Relaxed structures from a DFT study of GeCl4 adsorbed on bare RuAl(110)

They can include metastable forms and reference structures, such as a clean host or a free molecule. Learned potentials proposed many of the starting structures, and made any amorphous part.

A slab (Al32Cl4GeRu32), relaxed in r2SCAN+rVV10 with the first 32 atoms held:
69
Lattice="11.9071 0 0 -5.9535 8.4196 0 0 0 27" pbc="T T F"
Al 1.488 0 5
Al 4.465 0 5
Al 7.442 0 5
Al 10.419 0 5
Ru 0 2.105 5
Ru 2.977 2.105 5
Ru 5.954 2.105 5
Ru 8.93 2.105 5
Al -1.488 4.21 5
Al 1.488 4.21 5
Al 4.465 4.21 5
Al 7.442 4.21 5
Ru -2.977 6.315 5
Ru 0 6.315 5
Ru 2.977 6.315 5
Ru 5.954 6.315 5
Ru 0 0 7.105
Ru 2.977 0 7.105
Ru 5.954 0 7.105
Ru 8.93 0 7.105
Al -1.488 2.105 7.105
Al 1.488 2.105 7.105
Al 4.465 2.105 7.105
Al 7.442 2.105 7.105
Ru -2.977 4.21 7.105
Ru 0 4.21 7.105
Ru 2.977 4.21 7.105
Ru 5.954 4.21 7.105
Al -4.465 6.315 7.105
Al -1.488 6.315 7.105
Al 1.488 6.315 7.105
Al 4.465 6.315 7.105
Al 1.484 0.001 9.196
Al 4.472 0.004 9.186
Al 7.454 0.012 9.228
Al 10.406 0.006 9.227
Ru -0.002 2.103 9.187
Ru 2.974 2.102 9.193
Ru 5.955 2.113 9.189
Ru 8.934 2.107 9.187
Al -1.484 4.218 9.18
Al 1.479 4.205 9.178
Al 4.477 4.204 9.218
Al 7.437 4.216 9.188
Ru -2.974 6.316 9.186
Ru 0.011 6.321 9.197
Ru 2.971 6.323 9.22
Ru 5.947 6.31 9.196
Al -1.52 2.15 11.25
Al 7.473 2.147 11.233
Al 4.453 6.242 11.246
Ru 5.983 0.044 11.309
Ru 11.865 0.034 11.312
Al 1.484 2.055 11.285
Al 4.469 2.08 11.252
Ru -2.972 4.249 11.258
Ru -0.015 4.173 11.272
Ru 2.962 4.172 11.346
Al 1.493 6.225 11.29
Al -1.463 6.318 11.272
Al -4.479 6.35 11.267
Ru -2.957 8.392 11.267
Ru 5.995 4.192 11.382
Ru 8.928 0.052 11.528
Cl 1.308 7.717 13.235
Cl 4.63 7.732 13.24
Ge 3.486 4.366 13.545
Cl 5.789 4.277 13.858
Cl 2.889 4.921 15.544

A slab (Al32Cl4GeRu32), relaxed in r2SCAN+rVV10 with the first 32 atoms held:
69
Lattice="11.9071 0 0 -5.9535 8.4196 0 0 0 27" pbc="T T F"
Al 1.488 0 5
Al 4.465 0 5
Al 7.442 0 5
Al 10.419 0 5
Ru 0 2.105 5
Ru 2.977 2.105 5
Ru 5.954 2.105 5
Ru 8.93 2.105 5
Al -1.488 4.21 5
Al 1.488 4.21 5
Al 4.465 4.21 5
Al 7.442 4.21 5
Ru -2.977 6.315 5
Ru 0 6.315 5
Ru 2.977 6.315 5
Ru 5.954 6.315 5
Ru 0 0 7.105
Ru 2.977 0 7.105
Ru 5.954 0 7.105
Ru 8.93 0 7.105
Al -1.488 2.105 7.105
Al 1.488 2.105 7.105
Al 4.465 2.105 7.105
Al 7.442 2.105 7.105
Ru -2.977 4.21 7.105
Ru 0 4.21 7.105
Ru 2.977 4.21 7.105
Ru 5.954 4.21 7.105
Al -4.465 6.315 7.105
Al -1.488 6.315 7.105
Al 1.488 6.315 7.105
Al 4.465 6.315 7.105
Al 7.442 0.001 9.183
Al 10.44 0 9.182
Ru 0.002 2.115 9.201
Ru 2.964 2.105 9.197
Ru 5.95 2.098 9.229
Ru 8.939 2.108 9.182
Al -1.472 4.213 9.187
Al 1.467 4.223 9.216
Al 4.483 4.214 9.201
Al 7.422 4.206 9.189
Ru -2.978 6.305 9.186
Ru 0.001 6.317 9.196
Ru 2.978 6.321 9.197
Ru 5.952 6.31 9.19
Al -4.474 8.408 9.225
Al -1.503 8.414 9.188
Al 1.488 2.176 11.243
Ru 8.937 4.189 11.232
Al 7.424 6.252 11.236
Al -1.48 2.095 11.274
Al 4.395 2.098 11.277
Al 7.492 2.06 11.273
Ru 2.97 4.237 11.325
Ru 5.976 4.194 11.329
Al -1.512 6.314 11.262
Al 1.495 6.332 11.259
Al 4.503 6.298 11.273
Ru -2.991 8.365 11.336
Ru -0.02 8.373 11.264
Ru 3.009 8.418 11.253
Ru -0.05 4.24 11.408
Ru 5.961 8.389 11.361
Cl 1.501 0.735 13.191
Cl 5.965 2.399 13.172
Ge 2.491 4.036 13.534
Cl 0.19 4.137 13.876
Cl 3.124 3.561 15.542

A slab (Al32Cl4GeRu32), relaxed in r2SCAN+rVV10 with the first 32 atoms held:
69
Lattice="11.9071 0 0 -5.9535 8.4196 0 0 0 27" pbc="T T F"
Al 1.488 0 5
Al 4.465 0 5
Al 7.442 0 5
Al 10.419 0 5
Ru 0 2.105 5
Ru 2.977 2.105 5
Ru 5.954 2.105 5
Ru 8.93 2.105 5
Al -1.488 4.21 5
Al 1.488 4.21 5
Al 4.465 4.21 5
Al 7.442 4.21 5
Ru -2.977 6.315 5
Ru 0 6.315 5
Ru 2.977 6.315 5
Ru 5.954 6.315 5
Ru 0 0 7.105
Ru 2.977 0 7.105
Ru 5.954 0 7.105
Ru 8.93 0 7.105
Al -1.488 2.105 7.105
Al 1.488 2.105 7.105
Al 4.465 2.105 7.105
Al 7.442 2.105 7.105
Ru -2.977 4.21 7.105
Ru 0 4.21 7.105
Ru 2.977 4.21 7.105
Ru 5.954 4.21 7.105
Al -4.465 6.315 7.105
Al -1.488 6.315 7.105
Al 1.488 6.315 7.105
Al 4.465 6.315 7.105
Al 4.46 0.008 9.17
Al 7.449 0.01 9.228
Ru 0.002 2.093 9.204
Ru 2.969 2.112 9.199
Ru 5.954 2.106 9.19
Ru 8.938 2.101 9.195
Al -1.498 4.211 9.176
Al 1.496 4.211 9.208
Al 4.462 4.209 9.189
Al 7.452 4.21 9.183
Ru -2.97 6.321 9.193
Ru 0.003 6.327 9.205
Ru 2.971 6.308 9.199
Ru 5.954 6.312 9.19
Al -4.462 8.409 9.227
Al 4.461 8.413 9.169
Al 1.469 2.162 11.241
Al 1.474 6.258 11.245
Ru 5.925 0.053 11.335
Al -1.479 2.103 11.294
Al 4.468 2.114 11.265
Al 7.457 2.14 11.254
Ru -2.974 4.206 11.282
Ru -0.016 4.21 11.327
Ru 5.955 4.207 11.258
Al -1.484 6.314 11.292
Al 4.471 6.302 11.266
Al 7.456 6.272 11.252
Ru 5.924 8.367 11.339
Ru 8.956 0.009 11.354
Ru 3.015 4.21 11.38
Ru -2.961 8.404 11.353
Cl 1.463 0.686 13.159
Cl 1.457 7.738 13.155
Ge 0.486 4.176 13.53
Cl 2.795 4.192 13.846
Cl -0.14 4.037 15.589

A slab (Al32Cl4GeRu32), relaxed in r2SCAN+rVV10 with the first 32 atoms held:
69
Lattice="11.9071 0 0 -5.9535 8.4196 0 0 0 27" pbc="T T F"
Al 1.488 0 5
Al 4.465 0 5
Al 7.442 0 5
Al 10.419 0 5
Ru 0 2.105 5
Ru 2.977 2.105 5
Ru 5.954 2.105 5
Ru 8.93 2.105 5
Al -1.488 4.21 5
Al 1.488 4.21 5
Al 4.465 4.21 5
Al 7.442 4.21 5
Ru -2.977 6.315 5
Ru 0 6.315 5
Ru 2.977 6.315 5
Ru 5.954 6.315 5
Ru 0 0 7.105
Ru 2.977 0 7.105
Ru 5.954 0 7.105
Ru 8.93 0 7.105
Al -1.488 2.105 7.105
Al 1.488 2.105 7.105
Al 4.465 2.105 7.105
Al 7.442 2.105 7.105
Ru -2.977 4.21 7.105
Ru 0 4.21 7.105
Ru 2.977 4.21 7.105
Ru 5.954 4.21 7.105
Al -4.465 6.315 7.105
Al -1.488 6.315 7.105
Al 1.488 6.315 7.105
Al 4.465 6.315 7.105
Al 4.462 0.001 9.216
Al 7.438 0.005 9.196
Al 10.411 0.001 9.173
Ru 0.004 2.102 9.201
Ru 2.966 2.115 9.194
Ru 5.956 2.114 9.194
Ru 8.937 2.112 9.188
Al -1.469 4.213 9.19
Al 1.473 4.225 9.215
Al 4.47 4.223 9.228
Al 7.43 4.215 9.201
Ru -2.98 6.313 9.183
Ru -0.003 6.325 9.184
Ru 2.979 6.311 9.19
Ru 5.954 6.313 9.201
Al -4.45 8.414 9.192
Al 4.451 2.221 11.208
Ru -2.956 4.187 11.248
Al -1.468 6.252 11.236
Al 1.456 6.398 11.244
Al 1.479 1.971 11.273
Al -1.472 2.088 11.285
Al 7.457 2.072 11.268
Ru 2.885 4.244 11.324
Al -4.424 6.314 11.269
Al 4.436 6.254 11.275
Ru 3.004 8.415 11.278
Ru 5.931 8.351 11.257
Ru 5.903 0.005 11.35
Ru 0.03 4.226 11.362
Ru 6.003 4.219 11.393
Ru -2.931 8.38 11.351
Cl 1.481 3.388 13.208
Cl 4.47 0.701 13.289
Cl 6.302 3.854 13.8
Ge 4.471 2.87 14.884
Cl 5.67 1.847 16.406

A slab (Al32Cl4GeRu32), relaxed in r2SCAN+rVV10 with the first 32 atoms held:
69
Lattice="11.9071 0 0 -5.9535 8.4196 0 0 0 27" pbc="T T F"
Al 1.488 0 5
Al 4.465 0 5
Al 7.442 0 5
Al 10.419 0 5
Ru 0 2.105 5
Ru 2.977 2.105 5
Ru 5.954 2.105 5
Ru 8.93 2.105 5
Al -1.488 4.21 5
Al 1.488 4.21 5
Al 4.465 4.21 5
Al 7.442 4.21 5
Ru -2.977 6.315 5
Ru 0 6.315 5
Ru 2.977 6.315 5
Ru 5.954 6.315 5
Ru 0 0 7.105
Ru 2.977 0 7.105
Ru 5.954 0 7.105
Ru 8.93 0 7.105
Al -1.488 2.105 7.105
Al 1.488 2.105 7.105
Al 4.465 2.105 7.105
Al 7.442 2.105 7.105
Ru -2.977 4.21 7.105
Ru 0 4.21 7.105
Ru 2.977 4.21 7.105
Ru 5.954 4.21 7.105
Al -4.465 6.315 7.105
Al -1.488 6.315 7.105
Al 1.488 6.315 7.105
Al 4.465 6.315 7.105
Al 4.462 0.001 9.216
Al 7.438 0.005 9.196
Al 10.411 0.001 9.174
Ru 0.004 2.103 9.201
Ru 2.966 2.114 9.193
Ru 5.956 2.113 9.193
Ru 8.937 2.112 9.188
Al -1.469 4.213 9.19
Al 1.474 4.225 9.216
Al 4.469 4.223 9.227
Al 7.43 4.214 9.201
Ru -2.98 6.313 9.183
Ru -0.002 6.324 9.184
Ru 2.979 6.311 9.19
Ru 5.954 6.313 9.201
Al -4.45 8.413 9.192
Al 4.45 2.22 11.207
Ru -2.956 4.187 11.247
Al -1.468 6.251 11.235
Al 1.457 6.397 11.244
Ru 5.903 0.004 11.35
Al 1.479 1.972 11.274
Al -1.472 2.088 11.286
Al 7.456 2.072 11.269
Ru 2.886 4.244 11.325
Al -4.425 6.313 11.269
Al 4.436 6.255 11.275
Ru 3.003 8.415 11.278
Ru 5.932 8.352 11.257
Ru 0.031 4.226 11.363
Ru 6.001 4.218 11.393
Ru -2.932 8.379 11.351
Cl 1.487 3.395 13.211
Cl 4.469 0.69 13.287
Cl 6.294 3.842 13.801
Ge 4.475 2.845 14.89
Cl 5.692 1.804 16.385

A slab (Al32Cl4GeRu32), relaxed in r2SCAN+rVV10 with the first 32 atoms held:
69
Lattice="11.9071 0 0 -5.9535 8.4196 0 0 0 27" pbc="T T F"
Al 1.488 0 5
Al 4.465 0 5
Al 7.442 0 5
Al 10.419 0 5
Ru 0 2.105 5
Ru 2.977 2.105 5
Ru 5.954 2.105 5
Ru 8.93 2.105 5
Al -1.488 4.21 5
Al 1.488 4.21 5
Al 4.465 4.21 5
Al 7.442 4.21 5
Ru -2.977 6.315 5
Ru 0 6.315 5
Ru 2.977 6.315 5
Ru 5.954 6.315 5
Ru 0 0 7.105
Ru 2.977 0 7.105
Ru 5.954 0 7.105
Ru 8.93 0 7.105
Al -1.488 2.105 7.105
Al 1.488 2.105 7.105
Al 4.465 2.105 7.105
Al 7.442 2.105 7.105
Ru -2.977 4.21 7.105
Ru 0 4.21 7.105
Ru 2.977 4.21 7.105
Ru 5.954 4.21 7.105
Al -4.465 6.315 7.105
Al -1.488 6.315 7.105
Al 1.488 6.315 7.105
Al 4.465 6.315 7.105
Al 7.45 0.005 9.19
Ru -0.001 2.096 9.195
Ru 2.985 2.1 9.183
Ru 5.952 2.102 9.191
Ru 8.925 2.094 9.199
Al -1.482 4.203 9.172
Al 1.49 4.202 9.228
Al 4.454 4.216 9.171
Al 7.441 4.21 9.194
Ru -2.973 6.316 9.188
Ru 0.001 6.313 9.195
Ru 2.972 6.324 9.204
Ru 5.951 6.324 9.2
Al -4.472 8.415 9.186
Al -1.488 8.415 9.18
Al 10.418 0.004 9.251
Al 1.505 2.09 11.226
Al 1.478 6.368 11.244
Ru 5.946 0.04 11.262
Al -1.465 2.073 11.267
Al 4.43 2.091 11.287
Al 7.433 2.182 11.283
Ru -2.917 4.205 11.269
Ru 5.882 4.199 11.265
Al 7.452 6.242 11.267
Al -1.478 6.335 11.277
Al 4.457 6.36 11.268
Ru -2.971 8.4 11.259
Ru 0.08 0.001 11.383
Ru 8.861 0.04 11.392
Ru -0.017 4.186 11.354
Ru 2.993 4.182 11.362
Cl 1.488 4.889 13.188
Cl -5.7 8.343 13.825
Cl 2.772 8.294 13.814
Ge 4.518 6.732 14.132
Cl 4.492 6.629 16.325

A slab (Al32Cl4GeRu32), relaxed in r2SCAN+rVV10 with the first 32 atoms held:
69
Lattice="11.9071 0 0 -5.9535 8.4196 0 0 0 27" pbc="T T F"
Al 1.488 0 5
Al 4.465 0 5
Al 7.442 0 5
Al 10.419 0 5
Ru 0 2.105 5
Ru 2.977 2.105 5
Ru 5.954 2.105 5
Ru 8.93 2.105 5
Al -1.488 4.21 5
Al 1.488 4.21 5
Al 4.465 4.21 5
Al 7.442 4.21 5
Ru -2.977 6.315 5
Ru 0 6.315 5
Ru 2.977 6.315 5
Ru 5.954 6.315 5
Ru 0 0 7.105
Ru 2.977 0 7.105
Ru 5.954 0 7.105
Ru 8.93 0 7.105
Al -1.488 2.105 7.105
Al 1.488 2.105 7.105
Al 4.465 2.105 7.105
Al 7.442 2.105 7.105
Ru -2.977 4.21 7.105
Ru 0 4.21 7.105
Ru 2.977 4.21 7.105
Ru 5.954 4.21 7.105
Al -4.465 6.315 7.105
Al -1.488 6.315 7.105
Al 1.488 6.315 7.105
Al 4.465 6.315 7.105
Al 7.438 0.002 9.187
Ru 0.003 2.107 9.209
Ru 2.966 2.107 9.192
Ru 5.96 2.1 9.183
Ru 8.941 2.088 9.207
Al -1.502 4.215 9.165
Al 1.497 4.211 9.179
Al 4.478 4.194 9.196
Al 7.431 4.205 9.192
Ru -2.983 6.313 9.192
Ru 0.005 6.312 9.191
Ru 2.979 6.322 9.217
Ru 5.941 6.33 9.216
Al -4.463 8.416 9.182
Al -1.484 8.415 9.193
Al 10.426 0.009 9.256
Al 4.468 2 11.222
Ru -0.043 4.213 11.249
Ru 6.017 0.039 11.29
Al 10.403 2.117 11.256
Al 1.512 2.227 11.276
Al 7.443 2.199 11.263
Ru -2.943 4.242 11.272
Ru 3.04 4.194 11.303
Ru 5.89 4.154 11.338
Al 1.49 6.202 11.269
Al 7.406 6.228 11.288
Al -1.492 6.372 11.263
Al 4.49 6.395 11.26
Ru -3.028 8.36 11.269
Ru 0.108 0.007 11.499
Ru 8.849 0.036 11.498
Ge 10.439 0.049 13.2
Cl 1.745 0.835 13.229
Cl 4.416 4.948 13.219
Cl 1.303 7.575 13.217
Cl 10.423 0.101 15.335

A slab (Al32Cl4GeRu32), relaxed in r2SCAN+rVV10 with the first 32 atoms held:
69
Lattice="11.9071 0 0 -5.9535 8.4196 0 0 0 27" pbc="T T F"
Al 1.488 0 5
Al 4.465 0 5
Al 7.442 0 5
Al 10.419 0 5
Ru 0 2.105 5
Ru 2.977 2.105 5
Ru 5.954 2.105 5
Ru 8.93 2.105 5
Al -1.488 4.21 5
Al 1.488 4.21 5
Al 4.465 4.21 5
Al 7.442 4.21 5
Ru -2.977 6.315 5
Ru 0 6.315 5
Ru 2.977 6.315 5
Ru 5.954 6.315 5
Ru 0 0 7.105
Ru 2.977 0 7.105
Ru 5.954 0 7.105
Ru 8.93 0 7.105
Al -1.488 2.105 7.105
Al 1.488 2.105 7.105
Al 4.465 2.105 7.105
Al 7.442 2.105 7.105
Ru -2.977 4.21 7.105
Ru 0 4.21 7.105
Ru 2.977 4.21 7.105
Ru 5.954 4.21 7.105
Al -4.465 6.315 7.105
Al -1.488 6.315 7.105
Al 1.488 6.315 7.105
Al 4.465 6.315 7.105
Al 1.48 0.001 9.18
Al 7.453 0.006 9.192
Al 10.406 0.017 9.195
Ru 0.01 2.104 9.192
Ru 2.974 2.104 9.209
Ru 5.943 2.123 9.207
Ru 8.924 2.111 9.183
Al -1.493 4.215 9.193
Al 1.486 4.215 9.182
Al 7.446 4.209 9.187
Ru -2.982 6.319 9.191
Ru 0.006 6.318 9.192
Ru 2.989 6.3 9.216
Ru 5.952 6.308 9.217
Al -1.475 8.416 9.165
Al 4.459 4.202 9.256
Ru 3.02 0 11.249
Al -1.492 2.213 11.222
Ru 11.842 0.019 11.302
Ru 8.995 0.058 11.338
Al 1.464 1.985 11.277
Al 7.441 2.013 11.262
Al 4.481 2.095 11.256
Ru 8.867 4.174 11.29
Ru 0.052 4.272 11.269
Al 4.44 6.236 11.26
Al -1.485 6.26 11.263
Al -4.467 6.43 11.269
Al 1.524 6.403 11.288
Ru -0.033 8.388 11.272
Ru 2.869 4.203 11.499
Ru 6.035 4.176 11.499
Cl 1.231 3.378 13.23
Ge 4.446 4.163 13.202
Cl 7.628 5.059 13.217
Cl 4.516 7.68 13.219
Cl 4.448 4.136 15.336

A slab (Al32Cl4GeRu32), relaxed in r2SCAN+rVV10 with the first 32 atoms held:
69
Lattice="11.9071 0 0 -5.9535 8.4196 0 0 0 27" pbc="T T F"
Al 1.488 0 5
Al 4.465 0 5
Al 7.442 0 5
Al 10.419 0 5
Ru 0 2.105 5
Ru 2.977 2.105 5
Ru 5.954 2.105 5
Ru 8.93 2.105 5
Al -1.488 4.21 5
Al 1.488 4.21 5
Al 4.465 4.21 5
Al 7.442 4.21 5
Ru -2.977 6.315 5
Ru 0 6.315 5
Ru 2.977 6.315 5
Ru 5.954 6.315 5
Ru 0 0 7.105
Ru 2.977 0 7.105
Ru 5.954 0 7.105
Ru 8.93 0 7.105
Al -1.488 2.105 7.105
Al 1.488 2.105 7.105
Al 4.465 2.105 7.105
Al 7.442 2.105 7.105
Ru -2.977 4.21 7.105
Ru 0 4.21 7.105
Ru 2.977 4.21 7.105
Ru 5.954 4.21 7.105
Al -4.465 6.315 7.105
Al -1.488 6.315 7.105
Al 1.488 6.315 7.105
Al 4.465 6.315 7.105
Al 1.5 0.001 9.207
Al 10.399 0.007 9.185
Ru -0.001 2.105 9.198
Ru 2.973 2.092 9.203
Ru 5.959 2.097 9.2
Ru 8.924 2.115 9.204
Al -1.496 4.213 9.199
Al 1.491 4.203 9.186
Al 4.462 4.198 9.175
Al 7.446 4.216 9.201
Ru -2.987 6.315 9.187
Ru 0.008 6.318 9.18
Ru 2.99 6.31 9.18
Ru 5.945 6.318 9.18
Al -1.488 8.418 9.221
Al 1.502 8.411 9.234
Ru 11.858 0.007 11.249
Al -1.451 6.328 11.191
Al 1.524 6.259 11.224
Al 7.408 6.35 11.242
Al 1.489 2.078 11.303
Al 4.468 2.077 11.267
Al 10.396 2.122 11.275
Al 7.45 2.209 11.264
Ru 0.008 4.192 11.277
Ru 2.997 4.19 11.276
Ru 5.91 4.242 11.262
Al 4.436 6.331 11.282
Ru 0.058 8.397 11.347
Ru -2.982 4.26 11.38
Ru -2.965 8.401 11.397
Ru 2.973 8.396 11.382
Cl 7.457 0.784 13.203
Cl -3.083 4.461 13.8
Cl -2.947 8.015 13.814
Ge -1.454 6.175 14.108
Cl -1.347 6.199 16.296

A slab (Al32Cl4GeRu32), relaxed in r2SCAN+rVV10 with the first 32 atoms held:
69
Lattice="11.9071 0 0 -5.9535 8.4196 0 0 0 27" pbc="T T F"
Al 1.488 0 5
Al 4.465 0 5
Al 7.442 0 5
Al 10.419 0 5
Ru 0 2.105 5
Ru 2.977 2.105 5
Ru 5.954 2.105 5
Ru 8.93 2.105 5
Al -1.488 4.21 5
Al 1.488 4.21 5
Al 4.465 4.21 5
Al 7.442 4.21 5
Ru -2.977 6.315 5
Ru 0 6.315 5
Ru 2.977 6.315 5
Ru 5.954 6.315 5
Ru 0 0 7.105
Ru 2.977 0 7.105
Ru 5.954 0 7.105
Ru 8.93 0 7.105
Al -1.488 2.105 7.105
Al 1.488 2.105 7.105
Al 4.465 2.105 7.105
Al 7.442 2.105 7.105
Ru -2.977 4.21 7.105
Ru 0 4.21 7.105
Ru 2.977 4.21 7.105
Ru 5.954 4.21 7.105
Al -4.465 6.315 7.105
Al -1.488 6.315 7.105
Al 1.488 6.315 7.105
Al 4.465 6.315 7.105
Al 4.477 0.002 9.205
Al 7.428 0.009 9.174
Ru 0.003 2.105 9.219
Ru 2.972 2.101 9.218
Ru 5.952 2.11 9.192
Ru 8.941 2.108 9.194
Al -1.471 4.209 9.23
Al 1.472 4.217 9.223
Al 4.459 4.216 9.186
Al 7.459 4.202 9.181
Ru -2.978 6.317 9.198
Ru 0.004 6.314 9.188
Ru 2.973 6.311 9.181
Ru 5.955 6.304 9.193
Al -4.443 8.409 9.223
Al 4.445 8.412 9.155
Al 1.482 2.033 11.249
Al -1.46 6.303 11.216
Ru 2.949 8.396 11.242
Al 10.427 2.003 11.298
Al 7.451 2.114 11.258
Al 4.465 2.233 11.255
Ru -2.944 4.216 11.332
Ru 5.986 4.242 11.252
Ru 2.941 4.279 11.304
Al -4.416 6.281 11.254
Al 4.437 6.296 11.284
Al 1.445 6.37 11.251
Ru -0.014 8.415 11.345
Ru 5.917 8.368 11.297
Ru 0.016 4.251 11.536
Ru -2.921 8.379 11.493
Cl 4.585 0.843 13.204
Cl -1.643 3.535 13.249
Cl 1.693 3.466 13.215
Ge -4.659 8.326 13.17
Cl 1.581 0.107 15.294

A slab (Al32Cl4GeRu32), relaxed in rev-vdW-DF2 with the first 32 atoms held:
69
Lattice="11.9714 0 0 -5.9857 8.465 0 0 0 27.1458" pbc="T T F"
Al 1.496 0 5.027
Al 4.489 0 5.027
Al 7.482 0 5.027
Al 10.475 0 5.027
Ru 0 2.116 5.027
Ru 2.993 2.116 5.027
Ru 5.986 2.116 5.027
Ru 8.978 2.116 5.027
Al -1.496 4.233 5.027
Al 1.496 4.233 5.027
Al 4.489 4.233 5.027
Al 7.482 4.233 5.027
Ru -2.993 6.349 5.027
Ru 0 6.349 5.027
Ru 2.993 6.349 5.027
Ru 5.986 6.349 5.027
Ru 0 0 7.143
Ru 2.993 0 7.143
Ru 5.986 0 7.143
Ru 8.978 0 7.143
Al -1.496 2.116 7.143
Al 1.496 2.116 7.143
Al 4.489 2.116 7.143
Al 7.482 2.116 7.143
Ru -2.993 4.233 7.143
Ru 0 4.233 7.143
Ru 2.993 4.233 7.143
Ru 5.986 4.233 7.143
Al -4.489 6.349 7.143
Al -1.496 6.349 7.143
Al 1.496 6.349 7.143
Al 4.489 6.349 7.143
Al 7.469 0.005 9.222
Ru 5.985 2.116 9.24
Ru 8.988 2.116 9.24
Al 4.483 4.237 9.229
Al 7.5 4.221 9.224
Ru -2.995 6.348 9.244
Ru 0.004 6.348 9.238
Ru 2.99 6.342 9.233
Ru 5.987 6.339 9.242
Al 4.474 8.455 9.204
Ru 0.003 2.114 9.258
Ru 2.989 2.11 9.261
Al -1.476 4.229 9.277
Al 1.476 4.239 9.269
Al -4.466 8.452 9.273
Al -1.491 8.464 9.253
Al 1.491 2.049 11.304
Al 7.49 2.119 11.344
Al 4.483 2.248 11.325
Ru 2.957 4.305 11.347
Ru 6.018 4.257 11.293
Al -4.442 6.305 11.324
Al -1.475 6.335 11.292
Al 1.453 6.409 11.339
Ru 2.97 8.448 11.286
Ru 5.952 8.424 11.35
Al 10.486 2.021 11.367
Ru -2.959 4.23 11.374
Al 4.471 6.332 11.375
Ru -0.022 8.456 11.383
Ru -2.943 8.425 11.548
Ru 0.011 4.272 11.584
Cl 4.613 0.823 13.274
Cl 1.702 3.505 13.277
Cl -1.658 3.645 13.339
Ge -4.69 8.371 13.258
Cl 1.601 0.175 15.406

A slab (Al32Cl4GeRu32), relaxed in vdW-DF2 with the first 32 atoms held:
69
Lattice="12.2309 0 0 -6.1155 8.6486 0 0 0 27.7344" pbc="T T F"
Al 1.528 0 5.136
Al 4.586 0 5.136
Al 7.644 0 5.136
Al 10.702 0 5.136
Ru 0 2.162 5.136
Ru 3.058 2.162 5.136
Ru 6.116 2.162 5.136
Ru 9.173 2.162 5.136
Al -1.529 4.324 5.136
Al 1.529 4.324 5.136
Al 4.586 4.324 5.136
Al 7.644 4.324 5.136
Ru -3.058 6.487 5.136
Ru 0 6.487 5.136
Ru 3.058 6.487 5.136
Ru 6.116 6.487 5.136
Ru 0 0 7.298
Ru 3.058 0 7.298
Ru 6.116 0 7.298
Ru 9.173 0 7.298
Al -1.528 2.162 7.298
Al 1.529 2.162 7.298
Al 4.586 2.162 7.298
Al 7.644 2.162 7.298
Ru -3.058 4.324 7.298
Ru 0 4.324 7.298
Ru 3.058 4.324 7.298
Ru 6.116 4.324 7.298
Al -4.586 6.487 7.298
Al -1.528 6.487 7.298
Al 1.529 6.487 7.298
Al 4.586 6.487 7.298
Al 7.625 0.008 9.418
Ru 6.109 2.162 9.438
Ru 9.19 2.163 9.445
Al 4.574 4.332 9.424
Al 7.671 4.312 9.419
Ru -3.058 6.492 9.432
Ru 0.003 6.489 9.424
Ru 3.057 6.485 9.421
Ru 6.114 6.476 9.429
Al 4.576 8.639 9.407
Ru 3.054 2.15 9.485
Ru 0.001 2.164 9.48
Al -1.504 4.326 9.476
Al 1.505 4.335 9.472
Al -4.563 8.635 9.477
Al -1.522 8.648 9.452
Ru 6.153 4.365 11.531
Al -4.525 6.43 11.528
Al -1.504 6.473 11.521
Ru 3.018 8.604 11.532
Al 10.704 1.996 11.626
Al 1.521 2.065 11.55
Al 7.648 2.164 11.552
Al 4.588 2.338 11.562
Ru -3.029 4.342 11.604
Ru 3.032 4.431 11.584
Al 1.467 6.546 11.568
Al 4.564 6.472 11.61
Ru -0.024 8.629 11.623
Ru 6.094 8.581 11.615
Ru 0.015 4.404 11.786
Ru -3.024 8.571 11.809
Cl 4.718 1.016 13.576
Cl -1.745 3.411 13.618
Cl 1.756 3.466 13.581
Ge -4.805 8.47 13.601
Cl 1.677 0.188 15.793
